Relaxed point defects in Ca8Ta16O31 (Pm)

Each is one defect in a periodic cell, named by the atoms that it adds and removes. Nearby atoms may have rearranged, and its site needn't be the most stable one. Unless it was free, the lattice is the bulk crystal's, which may come from another functional.

O in place of one Ta atom (Ca16O63Ta31, charge -4, atomic moments summing to 0.7 μB), loosely relaxed in r2SCAN:
110
Lattice="10.0639 -5.8118 0.003 10.0639 5.8118 0.003 0.0038 0 11.945" pbc="T T T"
Ca 16.021 -0.028 0.014
O 10.114 -4.325 1.639
O 5.083 -1.468 1.645
O 10.125 -1.47 1.623
O 15.153 -1.474 1.642
O 12.642 0.009 1.65
O 5.086 1.468 1.645
O 10.129 1.477 1.62
O 15.149 1.486 1.637
O 10.119 4.339 1.638
O 7.63 -2.899 1.692
O 12.659 -2.907 1.693
O 2.573 0.006 1.668
O 7.602 0.007 1.658
O 17.656 0.006 1.66
O 7.632 2.912 1.692
O 12.663 2.916 1.698
Ta 9.286 0.007 2.927
Ta 14.313 0.004 2.94
Ta 19.341 0.007 2.939
Ta 11.811 -4.353 2.978
Ta 9.279 -2.897 3.013
Ta 14.312 -2.901 3.001
Ta 6.779 -1.444 2.977
Ta 11.813 -1.448 2.967
Ta 16.842 -1.449 2.979
Ta 4.248 0.007 2.959
Ta 6.779 1.459 2.976
Ta 11.813 1.458 2.971
Ta 16.843 1.461 2.98
Ta 9.282 2.911 3.012
Ta 14.311 2.915 3.019
Ta 11.812 4.369 2.982
O 10.113 -4.377 4.316
O 7.597 -2.897 4.295
O 12.634 -2.897 4.285
O 5.089 -1.422 4.316
O 10.122 -1.418 4.307
O 15.147 -1.425 4.313
O 2.592 0.012 4.264
O 7.639 0.007 4.252
O 12.66 0.004 4.252
O 17.695 0.006 4.264
O 5.086 1.449 4.311
O 10.125 1.438 4.316
O 15.148 1.436 4.324
O 7.606 2.91 4.292
O 12.631 2.909 4.294
O 10.116 4.392 4.321
Ca 5.971 -2.869 5.945
Ca 11.05 -2.896 5.974
Ca 9.12 0.021 6.033
Ca 6.011 2.909 5.969
Ca 11.059 2.951 5.962
Ca 14.124 -0.015 6.06
Ca 19.185 0.013 6.061
Ca 3.981 0.165 6.196
O 10.002 -1.472 7.549
O 5.151 1.508 7.541
O 10.014 -4.314 7.594
O 12.456 -2.785 7.649
O 4.992 -1.489 7.573
O 15.069 -1.458 7.591
O 2.343 -0.153 7.565
O 7.519 0.005 7.603
O 12.524 0.042 7.589
O 17.567 0.012 7.635
O 10.024 1.513 7.577
O 15.056 1.478 7.598
O 9.993 4.324 7.602
O 7.476 -2.907 7.654
O 7.502 2.936 7.673
O 12.512 2.888 7.68
Ta 8.324 -1.435 8.932
Ta 0.853 0.022 8.909
Ta 5.789 0.038 8.896
Ta 10.872 0.01 8.877
Ta 15.877 -0.001 8.923
Ta 8.324 1.463 8.943
Ta 8.338 -4.345 8.956
Ta 5.822 -2.887 8.987
Ta 10.908 -2.879 8.999
Ta 13.33 -1.499 8.966
Ta 3.29 -1.386 8.952
Ta 13.335 1.453 8.974
Ta 5.796 2.883 8.996
Ta 10.87 2.914 9.006
Ta 8.326 4.37 8.964
O 7.502 -0.002 10.222
O 10.012 -4.371 10.321
O 7.503 -2.891 10.275
O 5.006 -1.418 10.314
O 9.989 -1.368 10.308
O 15.062 -1.416 10.329
O 2.391 -0.075 10.253
O 17.536 0.016 10.251
O 10.018 1.417 10.304
O 15.055 1.438 10.316
O 7.522 2.922 10.28
O 12.527 2.905 10.304
O 10.003 4.389 10.326
O 12.412 -2.647 10.388
O 5.156 1.423 10.353
Ca 14.067 -3.061 11.724
Ca 9.127 -2.875 11.841
Ca 0.986 0.009 11.926
Ca 6.019 0.014 11.924
Ca 11.129 -0.037 11.886
Ca 9.12 2.888 11.856
Ca 14.137 2.938 11.85
